Relaxed point defects in Co4AlGe3 (R3)

Each is one defect in a periodic cell, named by the atoms that it adds and removes. Nearby atoms may have rearranged, and its site needn't be the most stable one. Unless it was free, the lattice is the bulk crystal's, which may come from another functional.

One Co vacancy (Al9Co35Ge27, net moment 23.9 μB), relaxed in r2SCAN:
71
Lattice="3.2301 5.5948 8.062 3.2301 -5.5948 8.062 6.4603 0 -8.062" pbc="T T T"
Ge 7.51 -2.416 -3.429
Ge 3.843 0.299 -3.429
Ge 8.027 2.117 -3.429
Al 6.46 0 -2.423
Co 8.084 -3.819 -1.573
Co 2.341 0.504 -1.573
Co 8.956 3.315 -1.573
Co 5.715 -2.284 -1.532
Co 8.811 0.496 -1.532
Co 4.855 1.788 -1.532
Ge 8.036 -1.63 -0.725
Ge 4.261 -0.549 -0.725
Ge 7.084 2.18 -0.725
Co 6.46 0 -0.021
Al 6.486 -3.732 0.257
Al 3.215 1.844 0.257
Al 9.679 1.888 0.257
Co 4.86 -1.956 1.14
Co 8.954 -0.408 1.14
Co 5.567 2.364 1.14
Co 8.83 -3.232 1.161
Co 2.476 -0.437 1.161
Co 8.074 3.669 1.161
Ge 8.039 -5.329 1.937
Ge 1.056 1.298 1.937
Ge 10.286 4.031 1.937
Ge 7.083 -1.564 1.953
Ge 4.795 0.243 1.953
Ge 7.503 1.321 1.953
Co 6.462 -3.727 2.676
Co 3.231 1.862 2.676
Co 9.687 1.866 2.676
Al 3.235 -1.862 2.947
Al 9.685 -1.862 2.947
Al 6.461 3.724 2.947
Co 8.949 -4.155 3.831
Co 5.583 -1.362 3.833
Co 1.618 -0.078 3.831
Co 8.079 -0.079 3.833
Co 5.719 1.441 3.833
Co 8.814 4.233 3.831
Ge 4.798 -3.48 4.647
Ge 10.306 0.301 4.647
Ge 4.277 3.18 4.647
Ge 7.507 -2.419 4.652
Ge 3.842 0.303 4.652
Ge 8.031 2.116 4.652
Co 3.228 -1.866 5.356
Co 9.692 -1.866 5.356
Co 6.461 3.732 5.356
Al 6.46 0 5.643
Co 5.705 -2.3 6.53
Co 8.83 0.496 6.53
Co 4.846 1.804 6.53
Ge 3.822 -3.557 7.33
Ge 8.057 -1.606 7.337
Ge 4.271 -0.58 7.337
Ge 10.86 -0.507 7.33
Ge 7.052 2.186 7.337
Ge 4.699 4.063 7.33
Co 6.46 0 8.048
Co 4.855 -1.951 9.217
Co 8.953 -0.415 9.217
Co 5.574 2.366 9.217
Ge 7.072 -1.567 10.018
Ge 4.798 0.254 10.018
Ge 7.512 1.313 10.018
Co 5.579 -1.351 11.9
Co 8.071 -0.088 11.9
Co 5.731 1.439 11.9
Al 6.46 0 13.772

One Al vacancy (Al8Co36Ge27, net moment 24 μB), relaxed in r2SCAN:
71
Lattice="3.2301 5.5948 8.062 3.2301 -5.5948 8.062 6.4603 0 -8.062" pbc="T T T"
Ge 7.476 -2.322 -3.37
Ge 3.941 0.281 -3.37
Ge 7.963 2.041 -3.37
Co 8.081 -3.801 -1.543
Co 5.72 -2.315 -1.536
Co 2.358 0.497 -1.543
Co 8.835 0.516 -1.536
Co 4.826 1.799 -1.536
Co 8.941 3.304 -1.543
Ge 7.961 -1.554 -0.787
Ge 4.364 -0.523 -0.787
Ge 7.056 2.077 -0.787
Co 6.46 0 0.04
Al 6.468 -3.732 0.259
Al 3.225 1.86 0.259
Al 9.689 1.872 0.259
Co 8.81 -3.221 1.131
Co 4.844 -1.956 1.14
Co 2.496 -0.424 1.131
Co 8.962 -0.422 1.14
Co 5.574 2.378 1.14
Co 8.075 3.646 1.131
Ge 7.075 -1.564 1.939
Ge 4.799 0.25 1.939
Ge 7.507 1.314 1.939
Ge 8.034 -5.343 1.969
Ge 1.046 1.309 1.969
Ge 10.301 4.034 1.969
Co 6.462 -3.724 2.667
Co 3.234 1.861 2.667
Co 9.685 1.863 2.667
Al 3.23 -1.863 2.945
Al 9.689 -1.866 2.945
Al 6.462 3.729 2.945
Co 8.974 -4.132 3.801
Co 5.588 -1.366 3.829
Co 1.625 -0.11 3.801
Co 8.079 -0.072 3.829
Co 5.713 1.438 3.829
Co 8.782 4.243 3.801
Ge 7.518 -2.431 4.641
Ge 3.826 0.3 4.641
Ge 8.037 2.131 4.641
Ge 4.812 -3.481 4.651
Ge 10.299 0.313 4.651
Ge 4.27 3.168 4.651
Co 3.237 -1.865 5.352
Co 9.687 -1.858 5.352
Co 6.456 3.724 5.352
Al 6.46 0 5.633
Co 5.713 -2.28 6.527
Co 8.809 0.493 6.527
Co 4.859 1.787 6.527
Ge 3.829 -3.422 7.331
Ge 8.031 -1.618 7.34
Ge 4.274 -0.552 7.34
Ge 10.739 -0.568 7.331
Ge 7.076 2.169 7.34
Ge 4.813 3.99 7.331
Co 6.46 0 8.05
Co 4.856 -1.943 9.214
Co 8.945 -0.418 9.214
Co 5.579 2.361 9.214
Ge 7.073 -1.569 10.036
Ge 4.795 0.254 10.036
Ge 7.513 1.315 10.036
Co 5.566 -1.39 11.912
Co 8.111 -0.079 11.912
Co 5.704 1.469 11.912
Al 6.46 0 13.692
Co 6.46 0 16.106

One Ge vacancy (Al9Co36Ge26, net moment 25 μB), relaxed in r2SCAN:
71
Lattice="3.2301 5.5948 8.062 3.2301 -5.5948 8.062 6.4603 0 -8.062" pbc="T T T"
Ge 7.514 -2.413 -3.409
Ge 3.83 0.314 -3.405
Ge 8.011 2.114 -3.423
Al 6.443 0.028 -2.428
Co 8.78 0.51 -1.552
Co 8.081 -3.805 -1.542
Co 5.714 -2.277 -1.539
Co 2.336 0.449 -1.548
Co 8.913 3.294 -1.529
Ge 8.026 -1.613 -0.709
Ge 4.286 -0.548 -0.723
Ge 6.867 2.233 -0.748
Co 6.464 -0.011 -0.021
Al 3.391 1.928 0.106
Al 6.463 -3.734 0.261
Al 9.651 1.864 0.256
Co 8.809 -3.225 1.137
Co 2.499 -0.415 1.129
Co 4.869 -1.958 1.151
Co 8.957 -0.423 1.15
Co 5.592 2.374 1.213
Co 8.092 3.646 1.178
Ge 4.821 0.249 1.945
Ge 1.064 1.325 1.936
Ge 7.518 1.304 1.948
Ge 8.04 -5.336 1.964
Ge 7.099 -1.58 2.022
Ge 10.309 4.031 1.96
Co 3.243 1.854 2.621
Co 6.458 -3.737 2.679
Co 9.7 1.863 2.674
Al 3.245 -1.863 2.94
Al 9.681 -1.886 2.959
Al 6.466 3.739 2.967
Co 8.924 -4.156 3.826
Co 1.626 -0.081 3.818
Co 8.099 -0.081 3.829
Co 5.619 -1.389 3.86
Co 5.728 1.417 3.852
Co 8.817 4.226 3.851
Ge 3.851 0.286 4.649
Ge 10.319 0.315 4.636
Ge 8.026 2.111 4.649
Ge 4.282 3.165 4.619
Ge 4.814 -3.487 4.657
Ge 7.564 -2.435 4.952
Co 3.22 -1.868 5.346
Co 9.746 -1.827 5.353
Co 6.458 3.724 5.36
Al 6.514 -0.058 5.674
Co 5.659 -2.274 6.508
Co 8.797 0.519 6.499
Co 4.837 1.776 6.515
Ge 3.852 -3.465 7.329
Co 8.081 -1.751 7.297
Ge 4.266 -0.544 7.331
Ge 7.065 2.159 7.334
Ge 4.768 3.969 7.331
Ge 10.652 -0.604 7.356
Co 12.876 -0.018 8.041
Co 6.471 -0.013 8.055
Co 4.836 -1.953 9.19
Co 8.984 -0.408 9.223
Co 5.576 2.363 9.21
Ge 7.095 -1.599 9.889
Ge 4.8 0.241 10.016
Ge 7.516 1.299 10.018
Co 5.605 -1.383 11.845
Co 8.076 -0.088 11.898
Co 5.732 1.447 11.889
Al 6.438 -0.025 13.692
